Relaxed surfaces of RuSn (Pm-3m)

Miller indices refer to the conventional cell with roughly a = 3.2 Å. A slab's termination, or an adsorbate's site, needn't be the most stable one. Unless it was free, the lattice is the bulk crystal's, which may come from another functional.

A (110) slab (4 Ru and 4 Sn atoms), relaxed in RPBE:
8
Lattice="3.2584 0 0 0 4.6081 0 0 0 21.3322" pbc="T T F"
Sn 1.629 2.304 7.06
Ru 0 0 7.377
Sn 1.629 0 9.517
Ru 0 2.304 9.578
Ru 0 0 11.754
Sn 1.629 2.304 11.815
Ru 0 2.304 13.956
Sn 1.629 0 14.272

A (110) slab with F added as an adsorbate (1 F, 8 Ru and 8 Sn atoms), relaxed in RPBE with the first 8 atoms held:
17
Lattice="3.2584 4.6081 0 -3.2584 4.6081 0 0 0 21.3322" pbc="T T F"
Sn -1.629 2.304 5.81
Sn 1.629 2.304 5.81
Ru 0 0 6.127
Ru 0 4.608 6.127
Ru 0 2.304 8.328
Sn -1.629 4.608 8.267
Sn 1.629 4.608 8.267
Ru 0 6.912 8.328
Ru 0 0.04 10.504
Ru 0 4.569 10.504
Sn -1.621 6.912 10.579
Sn 1.621 6.912 10.579
Ru 0 6.912 12.704
Ru 0 2.304 12.804
Sn -1.629 4.608 12.984
Sn 1.629 4.608 12.984
F 0 2.304 14.803

A (110) slab with F added as an adsorbate (1 F, 8 Ru and 8 Sn atoms), relaxed in RPBE with the first 8 atoms held:
17
Lattice="3.2584 4.6081 0 -3.2584 4.6081 0 0 0 21.3322" pbc="T T F"
Sn -1.629 2.304 5.81
Sn 1.629 2.304 5.81
Ru 0 0 6.127
Ru 0 4.608 6.127
Ru 0 2.304 8.328
Sn -1.629 4.608 8.267
Sn 1.629 4.608 8.267
Ru 0 6.912 8.328
Ru 0 0.016 10.51
Ru 0 4.578 10.495
Sn -1.626 6.912 10.568
Sn 1.626 6.912 10.568
Ru 0 2.325 12.748
Ru 0 6.92 12.705
Sn -1.609 4.608 12.992
Sn 1.609 4.608 12.992
F 0 1.307 14.618

A (110) slab with F added as an adsorbate (1 F, 8 Ru and 8 Sn atoms), relaxed in RPBE with the first 8 atoms held:
17
Lattice="3.2584 4.6081 0 -3.2584 4.6081 0 0 0 21.3322" pbc="T T F"
Sn -1.629 2.304 5.81
Sn 1.629 2.304 5.81
Ru 0 0 6.127
Ru 0 4.608 6.127
Ru 0 2.304 8.328
Sn -1.629 4.608 8.267
Sn 1.629 4.608 8.267
Ru 0 6.912 8.328
Ru 0.03 4.608 10.469
Ru 3.228 4.608 10.469
Sn -1.629 2.334 10.573
Sn -1.629 6.882 10.573
Ru 0 2.304 12.708
Ru 0 6.912 12.708
Sn 1.629 4.608 12.994
Sn -1.629 4.608 13.272
F -1.629 4.608 15.274
